Relaxed structures from a DFT study of the aqueous cleavage of the Si-O bond of Si(OSiH3)2Cl-OSiH3 (a cluster model of SiO2) by OH⁻; 3 further explicit waters

They can include metastable forms and fragments. Learned potentials proposed many of the starting structures.

The reactants' complex (1 Cl, 16 H, 7 O and 4 Si atoms, charge -1, singlet), relaxed in B3LYP-D4 in a continuum of water:
28
pbc="F F F"
Si 0.985 2.573 -1.505
O 0.127 1.777 -0.345
Si -0.311 1.104 1.035
Cl -0.385 2.578 2.489
O 0.735 -0.023 1.533
Si 2.286 -0.295 2.069
O -1.777 0.461 0.874
Si -2.992 -0.451 1.542
O 2.33 -0.697 -1.516
O -2.144 0.235 -2.258
O -0.448 -2.619 0.327
O -0.139 -1.417 -1.976
H 0.853 1.841 -2.781
H 0.416 3.934 -1.643
H 2.405 2.663 -1.1
H 2.299 -0.167 3.544
H 2.659 -1.667 1.669
H 3.201 0.7 1.467
H -2.438 -1.313 2.61
H -4 0.473 2.111
H -3.595 -1.263 0.466
H 2.722 -1.447 -1.048
H -2.227 0.628 -1.377
H -1.364 -0.412 -2.162
H -0.341 -2.17 -0.579
H -0.081 -1.973 0.949
H -0.148 -2.068 -2.691
H 1.373 -0.985 -1.705

The products' complex (1 Cl, 16 H, 7 O and 4 Si atoms, charge -1, singlet), relaxed in B3LYP-D4 in a continuum of water:
28
pbc="F F F"
Si 1.129 0.329 -3.376
O 1.156 1.129 -1.934
Si 0.404 1.377 -0.512
Cl -0.151 3.401 -0.514
O 1.546 1.226 0.643
Si 1.854 1.238 2.263
O -0.3 -2.003 0.316
Si 1.298 -2.408 0.274
O -0.859 0.457 -0.277
O -1.765 -1.723 2.733
O -2.378 0.885 1.884
O -2.679 0.253 -2.25
H 0.482 1.184 -4.4
H 0.381 -0.943 -3.247
H 2.529 0.052 -3.77
H 1.772 2.629 2.773
H 3.221 0.71 2.467
H 0.871 0.391 2.977
H 2.018 -1.927 1.482
H 1.38 -3.887 0.227
H 1.962 -1.831 -0.923
H -0.545 -1.048 0.069
H -1.233 -1.958 1.945
H -2.055 -0.805 2.532
H -1.843 0.768 1.05
H -3.292 1 1.583
H -2.01 0.34 -1.519
H -2.893 1.165 -2.493

An intermediate (1 Cl, 16 H, 7 O and 4 Si atoms, charge -1, singlet), relaxed in B3LYP-D4 in a continuum of water:
28
pbc="F F F"
Si 2.845 0.275 2.745
O 1.39 0.148 2.024
Si 0.617 -0.14 0.493
Cl 2.579 -0.524 -0.415
O -0.244 -1.434 1.124
Si -0.271 -2.118 2.621
O -0.097 -0.417 -1.072
Si -1.094 -1.624 -1.562
O -0.012 1.422 0.465
O 0.514 1.337 -3.034
O -2.151 1.932 -3.342
O -2.559 1.941 -0.546
H 2.607 0.595 4.177
H 3.628 -0.986 2.686
H 3.672 1.365 2.163
H -0.774 -1.181 3.655
H -1.206 -3.268 2.534
H 1.061 -2.629 3.027
H -1.343 -1.399 -3.01
H -2.407 -1.613 -0.87
H -0.482 -2.969 -1.409
H 0.232 1.934 1.25
H 0.369 0.703 -2.284
H 0.972 2.093 -2.638
H -2.545 1.146 -3.751
H -1.181 1.738 -3.305
H -2.46 1.928 -1.522
H -1.659 1.746 -0.204
